Relaxed structures: C2/m TaAs2(20-1) on Pnma TiB(001)

4 cells of TaAs2(20-1) on 5 of TiB(001), with [010] along [1-10]; the film is strained by +0.2% and +0.1% in the plane and +0.1% along its normal. The learned potential PET-MAD placed the film on the substrate, for up to three pairs of terminations. DFT then relaxed up to 6 Å on each side of the interface, with the rest of the substrate held and the rest of the film rigid, and the same atoms of each slab alone.

The interface (48 As, 60 B, 24 Ta and 60 Ti atoms), relaxed in r2SCAN+rVV10:
192
Lattice="3.0472 6.1006 0 -12.1888 6.1006 0 0 0 40.32" pbc="T T F"
Ti -6.859 4.271 7.131
Ti -3.812 4.271 7.131
Ti -0.764 4.271 7.131
Ti -9.906 10.371 7.131
Ti -6.859 10.371 7.131
B -11.428 5.835 7.409
B -8.381 5.835 7.409
B -5.334 5.835 7.409
B -2.286 5.835 7.409
B 0.761 5.835 7.409
B -9.904 6.303 8.083
B -6.857 6.303 8.083
B -3.81 6.303 8.083
B -0.763 6.303 8.083
B 2.284 6.303 8.083
Ti -2.286 1.95 8.241
Ti 0.761 1.95 8.241
Ti -8.38 8.051 8.241
Ti -5.333 8.051 8.241
Ti -2.286 8.051 8.241
B -3.81 3.222 9.503
B -0.763 3.222 9.503
Ti -8.382 4.994 9.458
Ti -5.335 4.994 9.458
Ti -2.288 4.994 9.458
Ti 0.76 4.994 9.458
B -9.905 9.323 9.503
B -6.857 9.323 9.503
B -3.81 9.323 9.503
Ti -8.382 11.095 9.458
B -5.334 2.857 10.411
B -2.287 2.857 10.411
B 0.76 2.857 10.411
B -8.381 8.957 10.411
B -5.334 8.957 10.411
Ti -0.762 1.078 10.523
Ti -9.904 7.179 10.523
Ti -6.856 7.179 10.523
Ti -3.809 7.179 10.523
Ti -0.762 7.179 10.523
Ti -6.856 4.133 11.688
Ti -3.808 4.133 11.688
Ti -0.761 4.133 11.688
Ti -9.903 10.234 11.688
Ti -6.856 10.234 11.688
B -11.426 5.918 11.794
B -8.379 5.918 11.794
B -5.332 5.918 11.794
B -2.285 5.918 11.794
B 0.762 5.918 11.794
B -9.903 6.284 12.694
B -6.856 6.284 12.694
B -3.809 6.284 12.694
B -0.762 6.285 12.694
B 2.285 6.284 12.694
Ti -2.285 1.967 12.796
Ti 0.762 1.967 12.796
Ti -8.38 8.068 12.796
Ti -5.333 8.068 12.796
Ti -2.285 8.068 12.796
Ti -8.38 5.017 13.959
Ti -5.333 5.017 13.959
Ti -2.285 5.018 13.959
Ti 0.762 5.018 13.959
Ti -8.38 11.118 13.959
B -3.809 3.234 14.06
B -0.762 3.234 14.06
B -9.903 9.335 14.06
B -6.856 9.335 14.06
B -3.809 9.335 14.06
B -5.334 2.874 14.968
B -2.287 2.873 14.967
B 0.758 2.868 14.961
B -8.382 8.966 14.96
B -5.331 8.97 14.964
Ti -0.768 1.085 15.056
Ti -9.902 7.182 15.063
Ti -6.855 7.183 15.082
Ti -3.811 7.186 15.079
Ti -0.764 7.191 15.072
Ti -6.857 4.151 16.246
Ti -3.814 4.172 16.227
Ti -0.76 4.168 16.243
Ti -9.909 10.24 16.236
Ti -6.859 10.234 16.242
B -11.43 5.914 16.318
B -8.38 5.906 16.369
B -5.335 5.913 16.395
B -2.284 5.928 16.386
B 0.756 5.919 16.36
B -9.906 6.271 17.233
B 2.284 6.277 17.217
Ti -2.304 1.995 17.303
Ti 0.74 1.98 17.288
B -6.863 6.282 17.286
B -3.807 6.297 17.279
B -0.755 6.304 17.276
Ti -8.383 8.054 17.294
Ti -5.338 8.054 17.299
Ti -2.278 8.091 17.317
B -3.837 3.328 18.465
B -0.783 3.294 18.496
B -3.826 9.377 18.524
Ti -8.393 11.127 18.492
Ti -8.399 5.064 18.595
Ti -5.342 5.076 18.641
Ti -2.286 5.113 18.616
Ti 0.795 5.052 18.572
B -6.871 9.342 18.57
B -9.905 9.367 18.57
B -2.302 3.028 19.327
B -8.395 8.99 19.343
B -5.34 8.98 19.302
Ti -0.685 1.176 19.383
B -5.333 2.929 19.387
B 0.756 2.901 19.374
Ti -9.924 7.261 19.437
Ti -6.883 7.323 19.629
Ti -3.713 7.331 19.552
Ti -0.644 7.414 19.579
As -10.261 5.295 21.006
As -6.773 5.246 21.101
As -3.067 3.464 21.27
As 0.306 3.886 21.257
As -1.933 6.354 21.297
As -5.176 8.434 21.308
As -8.611 8.304 21.382
As 1.459 6.851 21.494
Ta -5.612 2.878 21.877
Ta -4.324 5.9 22.035
Ta -11.103 7.597 22.085
Ta -9.508 10.668 22.114
Ta -8.27 4.237 23.087
Ta -6.763 7.252 23.094
Ta -1.367 2.721 23.23
Ta 0.06 5.707 23.256
As -3.916 2.04 23.733
As -9.257 6.596 23.704
As -2.456 5.057 23.757
As -7.688 9.689 23.758
As -5.81 4.835 23.937
As -4.232 7.901 23.932
As -0.407 0.298 24.029
As 1.14 3.362 24.013
As -8.01 4.077 25.849
As -6.479 7.125 25.84
As -1.171 2.573 25.897
As 0.363 5.618 25.898
As -4.52 2.338 26.083
As -2.996 5.388 26.083
As -9.852 6.914 26.083
As -8.329 9.964 26.083
Ta -0.172 0.158 26.687
Ta 1.351 3.208 26.687
Ta -5.505 4.734 26.687
Ta -3.982 7.784 26.687
Ta -2.68 1.419 27.79
Ta -1.156 4.469 27.79
Ta -8.012 5.995 27.79
Ta -6.489 9.045 27.79
As -3.668 3.805 28.39
As -10.524 5.331 28.39
As -2.144 6.856 28.39
As -9 8.381 28.39
As -0.163 2.067 28.61
As -7.019 3.593 28.61
As 1.361 5.118 28.61
As -5.495 6.643 28.61
As -2.44 1.297 30.472
As -0.916 4.348 30.472
As -7.772 5.873 30.472
As -6.249 8.923 30.472
As -4.284 4.127 30.731
As -11.14 5.652 30.731
As -2.76 7.177 30.731
As -9.616 8.702 30.731
Ta 0.075 1.946 31.335
Ta -6.781 3.471 31.335
Ta 1.599 4.997 31.335
Ta -5.258 6.522 31.335
Ta -2.442 3.209 32.366
Ta -9.298 4.734 32.366
Ta -0.919 6.259 32.366
Ta -7.775 7.784 32.366
As -4.887 2.527 33.043
As -3.364 5.578 33.043
As -10.22 7.103 33.043
As -8.696 10.153 33.043
As -1.527 0.842 33.249
As -0.003 3.892 33.249
As -6.859 5.417 33.249
As -5.336 8.468 33.249

The strained slab of C2/m TaAs2(20-1) alone (48 As and 24 Ta atoms), relaxed in r2SCAN+rVV10:
72
Lattice="3.0472 6.1006 0 -12.1888 6.1006 0 0 0 25.6" pbc="T T F"
As -1.396 0.774 6.792
As 0.128 3.824 6.792
As -6.728 5.349 6.792
As -5.205 8.399 6.792
As -3.335 3.652 6.962
As -10.191 5.177 6.962
As -1.811 6.703 6.962
As -8.667 8.228 6.962
Ta -5.807 2.981 7.655
Ta -4.283 6.032 7.655
Ta -11.139 7.557 7.655
Ta -9.616 10.608 7.655
Ta -1.425 2.694 8.716
Ta -8.281 4.219 8.716
Ta 0.099 5.745 8.716
Ta -6.757 7.27 8.716
As -3.943 2.048 9.244
As -2.42 5.098 9.243
As -9.276 6.623 9.243
As -7.752 9.674 9.243
As -0.454 0.302 9.552
As 1.07 3.352 9.552
As -5.786 4.877 9.552
As -4.263 7.928 9.552
As -1.189 2.576 11.428
As -8.045 4.101 11.428
As 0.335 5.626 11.428
As -6.521 7.152 11.428
As -4.547 2.352 11.649
As -3.024 5.402 11.649
As -9.88 6.928 11.649
As -8.356 9.978 11.649
Ta -0.2 0.172 12.252
Ta 1.324 3.222 12.252
Ta -5.533 4.748 12.252
Ta -4.009 7.798 12.252
Ta -2.707 1.433 13.355
Ta -1.183 4.483 13.355
Ta -8.04 6.009 13.355
Ta -6.516 9.059 13.355
As -3.695 3.819 13.956
As -10.551 5.344 13.956
As -2.172 6.87 13.956
As -9.028 8.395 13.956
As -0.19 2.081 14.175
As -7.046 3.607 14.175
As 1.333 5.132 14.175
As -5.523 6.657 14.175
As -2.467 1.311 16.038
As -0.944 4.362 16.038
As -7.8 5.887 16.038
As -6.276 8.937 16.038
As -4.311 4.14 16.297
As -11.167 5.666 16.297
As -2.788 7.191 16.297
As -9.644 8.716 16.297
Ta 0.048 1.96 16.9
Ta -6.809 3.485 16.9
Ta 1.571 5.01 16.9
Ta -5.285 6.536 16.9
Ta -2.47 3.223 17.931
Ta -9.326 4.748 17.931
Ta -0.946 6.273 17.931
Ta -7.802 7.798 17.931
As -4.915 2.541 18.609
As -3.391 5.592 18.609
As -10.248 7.117 18.609
As -8.724 10.167 18.609
As -1.554 0.856 18.814
As -0.031 3.906 18.814
As -6.887 5.431 18.814
As -5.363 8.482 18.814

The interface (48 As, 60 B, 24 Ta and 60 Ti atoms), relaxed in r2SCAN+rVV10:
192
Lattice="3.0472 6.1006 0 -12.1888 6.1006 0 0 0 40.32" pbc="T T F"
Ti -0.763 1.15 7.109
Ti -9.905 7.251 7.109
Ti -6.857 7.251 7.109
Ti -3.81 7.251 7.109
Ti -0.763 7.251 7.109
B -5.335 2.709 7.241
B -2.287 2.709 7.241
B 0.76 2.709 7.241
B -8.382 8.81 7.241
B -5.335 8.81 7.241
Ti -6.857 4.114 8.098
Ti -3.809 4.114 8.098
Ti -0.762 4.114 8.098
Ti -9.904 10.215 8.098
Ti -6.856 10.215 8.098
B -11.428 5.915 8.355
B -8.381 5.915 8.355
B -5.334 5.914 8.355
B -2.287 5.915 8.355
B 0.76 5.915 8.355
B -9.905 6.251 9.209
B -6.857 6.251 9.209
B -3.81 6.251 9.209
B -0.763 6.251 9.209
B 2.284 6.251 9.209
Ti -2.287 1.946 9.373
Ti 0.76 1.946 9.373
Ti -8.381 8.047 9.373
Ti -5.334 8.047 9.373
Ti -2.287 8.047 9.373
Ti -8.381 4.99 10.479
Ti -5.333 4.99 10.479
Ti -2.286 4.99 10.479
Ti 0.761 4.99 10.479
Ti -8.38 11.091 10.479
B -3.81 3.22 10.61
B -0.763 3.22 10.61
B -9.905 9.321 10.61
B -6.857 9.321 10.61
B -3.81 9.321 10.61
B -5.334 2.865 11.516
B -2.287 2.865 11.516
B 0.76 2.865 11.516
B -8.381 8.966 11.516
B -5.334 8.966 11.516
Ti -0.762 1.068 11.619
Ti -9.904 7.169 11.619
Ti -6.857 7.169 11.619
Ti -3.809 7.169 11.619
Ti -0.762 7.169 11.619
Ti -6.856 4.133 12.764
Ti -3.809 4.133 12.764
Ti -0.762 4.133 12.764
Ti -9.903 10.234 12.764
Ti -6.856 10.234 12.764
B -11.427 5.917 12.865
B -8.38 5.917 12.865
B -5.333 5.917 12.865
B -2.285 5.917 12.865
B 0.762 5.917 12.865
B -9.903 6.284 13.776
B -6.856 6.284 13.776
B -3.809 6.284 13.776
B -0.762 6.285 13.776
B 2.285 6.284 13.776
Ti -2.285 1.967 13.877
Ti 0.762 1.967 13.877
Ti -8.38 8.068 13.877
Ti -5.333 8.068 13.877
Ti -2.285 8.068 13.877
Ti -8.379 4.993 15.02
Ti -5.328 5.008 15.041
Ti 0.766 5.04 15.046
Ti -8.381 11.121 15.036
B -3.808 3.229 15.147
B -0.757 3.247 15.136
Ti -2.283 5.029 15.05
B -6.862 9.325 15.137
B -3.811 9.317 15.146
B -9.902 9.351 15.14
B -2.278 2.894 16.045
B -5.345 8.943 16.049
B -8.387 8.957 16.042
Ti -0.755 1.135 16.144
B -5.329 2.858 16.051
B 0.771 2.896 16.053
Ti -9.905 7.206 16.092
Ti -6.857 7.177 16.127
Ti -3.817 7.187 16.158
Ti -0.755 7.207 16.172
Ti -6.869 4.06 17.326
Ti -3.809 4.102 17.344
Ti -0.73 4.155 17.323
B -8.384 5.841 17.301
B -11.425 5.971 17.321
Ti -9.887 10.239 17.335
Ti -6.911 10.175 17.321
B -5.342 5.884 17.407
B -2.285 5.922 17.435
B 0.779 5.961 17.437
B -9.879 6.246 18.11
B -6.88 6.191 18.195
B -3.843 6.252 18.238
B 2.314 6.334 18.193
B -0.745 6.294 18.256
Ti -8.38 7.862 18.41
Ti 0.905 2.009 18.549
Ti -5.448 8.022 18.545
Ti -2.297 8.011 18.631
Ti -2.23 1.943 18.743
B -0.589 3.538 19.405
Ti -8.542 4.893 19.444
B -3.851 9.349 19.41
B -3.773 3.402 19.473
B -9.205 9.585 19.524
Ti -5.427 4.989 19.583
Ti -2.36 5.1 19.59
Ti 0.932 5.18 19.646
B -7.428 9.593 19.596
Ti -8.315 11.7 19.589
As -6.054 8.784 21.183
As -2.768 8.905 21.223
As 0.736 7.22 21.307
As -0.793 4.087 21.387
As -7.519 5.803 21.419
As -11.074 7.46 21.359
As -4.124 5.969 21.458
As -9.519 10.505 21.516
Ta -3.353 3.49 22.03
Ta -8.609 8.145 22.098
Ta -10.066 5.067 22.178
Ta -1.732 6.573 22.189
Ta -0.758 2.236 23.236
Ta -7.578 3.801 23.21
Ta 0.744 5.326 23.221
Ta -6.048 6.884 23.239
As -5.083 4.454 23.793
As -11.944 5.993 23.797
As -3.551 7.528 23.838
As -10.439 9.009 23.824
As -1.766 4.651 24.048
As -7.055 9.252 24.043
As -3.257 1.631 24.055
As -8.567 6.234 24.074
As -0.999 2.399 25.945
As 0.512 5.455 25.931
As -6.33 6.98 25.944
As -4.809 10.031 25.931
As -4.494 4.154 26.155
As -2.97 7.204 26.155
As -9.826 8.729 26.155
As -8.303 11.78 26.155
Ta -1.988 4.802 26.758
Ta -8.844 6.327 26.758
Ta -0.464 7.852 26.758
Ta -7.321 9.378 26.758
Ta -0.999 0.501 27.861
Ta 0.524 3.551 27.861
Ta -6.332 5.076 27.861
Ta -4.808 8.126 27.861
As -3.832 5.716 28.462
As -10.688 7.242 28.462
As -2.308 8.767 28.462
As -9.165 10.292 28.462
As -1.991 2.905 28.681
As -8.848 4.43 28.681
As -0.468 5.955 28.681
As -7.324 7.481 28.681
As 0.283 3.67 30.544
As -6.573 5.195 30.544
As 1.806 6.72 30.544
As -5.05 8.245 30.544
As -3.206 5.416 30.803
As -10.062 6.941 30.803
As -1.682 8.466 30.803
As -8.538 9.991 30.803
Ta -2.231 3.023 31.406
Ta -9.087 4.548 31.406
Ta -0.707 6.073 31.406
Ta -7.564 7.598 31.406
Ta 0.288 1.765 32.437
Ta -6.568 3.29 32.437
Ta 1.812 4.815 32.437
Ta -5.044 6.34 32.437
As -4.122 3.973 33.115
As -10.978 5.498 33.115
As -2.598 7.023 33.115
As -9.454 8.549 33.115
As -2.152 1.077 33.32
As -0.629 4.128 33.32
As -7.485 5.653 33.32
As -5.961 8.703 33.32

The interface (48 As, 60 B, 24 Ta and 60 Ti atoms), relaxed in r2SCAN+rVV10:
192
Lattice="3.0472 6.1006 0 -12.1888 6.1006 0 0 0 40.32" pbc="T T F"
Ti -0.767 1.105 6.945
Ti -9.909 7.205 6.945
Ti -6.862 7.205 6.945
Ti -3.814 7.205 6.945
Ti -0.767 7.205 6.945
Ti -6.859 4.132 7.953
Ti -3.812 4.132 7.953
Ti -0.765 4.132 7.953
Ti -9.906 10.232 7.953
Ti -6.859 10.232 7.953
B -11.431 5.927 8.053
B -8.384 5.927 8.053
B -5.337 5.927 8.053
B -2.29 5.927 8.053
B 0.758 5.927 8.053
B -9.906 6.251 8.988
B -6.859 6.251 8.988
B -3.811 6.251 8.988
B -0.764 6.251 8.988
B 2.283 6.251 8.988
Ti -2.287 1.974 9.078
Ti 0.761 1.974 9.078
Ti -8.381 8.075 9.078
Ti -5.334 8.075 9.078
Ti -2.287 8.075 9.078
Ti -8.382 4.988 10.211
Ti -5.334 4.988 10.211
Ti -2.287 4.988 10.211
Ti 0.76 4.988 10.211
Ti -8.382 11.088 10.211
B -3.81 3.221 10.362
B -0.763 3.221 10.362
B -9.905 9.322 10.362
B -6.858 9.322 10.362
B -3.811 9.322 10.362
B -5.335 2.857 11.264
B -2.288 2.857 11.264
B 0.76 2.857 11.264
B -8.382 8.958 11.264
B -5.335 8.958 11.264
Ti -0.762 1.068 11.353
Ti -9.904 7.168 11.353
Ti -6.857 7.168 11.353
Ti -3.81 7.168 11.353
Ti -0.762 7.168 11.353
Ti -6.856 4.133 12.504
Ti -3.809 4.133 12.504
Ti -0.762 4.133 12.504
Ti -9.903 10.234 12.504
Ti -6.856 10.234 12.504
B -11.427 5.917 12.605
B -8.38 5.917 12.605
B -5.333 5.917 12.605
B -2.285 5.917 12.605
B 0.762 5.917 12.605
B -9.903 6.284 13.516
B -6.856 6.284 13.516
B -3.809 6.284 13.516
B -0.762 6.285 13.516
B 2.285 6.284 13.516
Ti -2.285 1.967 13.617
Ti 0.762 1.967 13.617
Ti -8.38 8.068 13.617
Ti -5.333 8.068 13.617
Ti -2.285 8.068 13.617
Ti -8.381 5.01 14.773
Ti -5.332 5.01 14.782
Ti -2.283 5.017 14.783
Ti 0.762 5.024 14.784
Ti -8.383 11.122 14.778
B -3.808 3.234 14.892
B -0.759 3.242 14.889
B -9.903 9.339 14.876
B -6.859 9.331 14.873
B -3.808 9.326 14.881
B -5.331 2.86 15.796
B -2.281 2.873 15.8
B 0.764 2.881 15.795
B -8.383 8.975 15.784
B -5.335 8.96 15.783
Ti -0.754 1.112 15.895
Ti -9.913 7.195 15.878
Ti -6.856 7.187 15.872
Ti -3.813 7.187 15.88
Ti -0.759 7.197 15.885
Ti -6.866 4.121 17.037
Ti -6.861 10.245 17.034
Ti -9.899 10.273 17.044
Ti -3.795 4.126 17.065
Ti -0.747 4.152 17.074
B -8.389 5.889 17.132
B -5.335 5.892 17.136
B -11.425 5.941 17.16
B -2.278 5.904 17.166
B 0.771 5.948 17.158
B -6.883 6.24 17.946
B -3.804 6.247 17.955
B -9.899 6.271 17.966
B -0.749 6.286 17.966
B 2.3 6.301 17.98
Ti -8.398 8.037 18.133
Ti -5.356 8 18.247
Ti -2.264 1.99 18.292
Ti 0.78 1.992 18.263
Ti -2.28 8.013 18.253
B -6.887 9.427 19.233
B -3.853 9.393 19.229
B -3.833 3.325 19.321
B -9.9 9.51 19.266
B -0.743 3.443 19.387
Ti -8.405 5.058 19.393
Ti -5.404 5.238 19.393
Ti -2.303 5.18 19.427
Ti 0.807 5.259 19.399
Ti -8.368 11.314 19.424
B -8.402 9.166 19.94
B -5.388 3.143 20.011
B -5.377 9.039 20.137
B -2.237 2.972 20.225
B 0.774 3.187 20.162
As -5.122 7.123 20.991
As -1.329 6.859 21.481
As 2.202 5.363 21.621
As -9.624 5.476 21.636
As 0.657 2.028 21.776
As -6.095 3.776 21.813
As -2.92 4.01 21.788
As -8.113 8.485 21.754
Ta -1.901 1.558 22.371
Ta -0.245 4.484 22.361
Ta -7.129 6.139 22.444
Ta -5.572 9.179 22.477
Ta -8.133 10.435 23.517
Ta -4.322 2.732 23.593
Ta -2.708 5.835 23.564
Ta -9.664 7.334 23.559
As -0.017 0.599 24.11
As 1.549 3.648 24.087
As -5.249 5.199 24.08
As -3.761 8.174 24.113
As -0.232 6.418 24.312
As -1.771 3.402 24.355
As -8.67 4.973 24.38
As -7.123 8.01 24.38
As -2.498 5.687 26.248
As -7.849 10.272 26.239
As -4.042 2.642 26.254
As -9.381 7.222 26.255
As -0.544 0.892 26.458
As 0.979 3.943 26.458
As -5.877 5.468 26.458
As -4.354 8.518 26.458
Ta -1.53 3.288 27.061
Ta -8.386 4.813 27.061
Ta -0.006 6.338 27.061
Ta -6.862 7.864 27.061
Ta -4.037 4.549 28.164
Ta -10.893 6.074 28.164
Ta -2.513 7.599 28.164
Ta -9.37 9.124 28.164
As 0.307 2.36 28.764
As -6.549 3.885 28.764
As 1.831 5.41 28.764
As -5.025 6.935 28.764
As -3.044 2.147 28.984
As -1.52 5.197 28.984
As -8.376 6.722 28.984
As -6.853 9.773 28.984
As -3.797 4.427 30.847
As -10.653 5.952 30.847
As -2.273 7.477 30.847
As -9.13 9.003 30.847
As -0.309 2.681 31.106
As -7.165 4.206 31.106
As 1.215 5.731 31.106
As -5.641 7.256 31.106
Ta -2.806 2.026 31.709
Ta -1.282 5.076 31.709
Ta -8.139 6.601 31.709
Ta -6.615 9.652 31.709
Ta -5.323 3.288 32.74
Ta -3.8 6.339 32.74
Ta -10.656 7.864 32.74
Ta -9.132 10.914 32.74
As -0.912 1.082 33.418
As 0.611 4.132 33.418
As -6.245 5.657 33.418
As -4.721 8.708 33.418
As -2.884 3.972 33.623
As -9.741 5.497 33.623
As -1.361 7.022 33.623
As -8.217 8.547 33.623
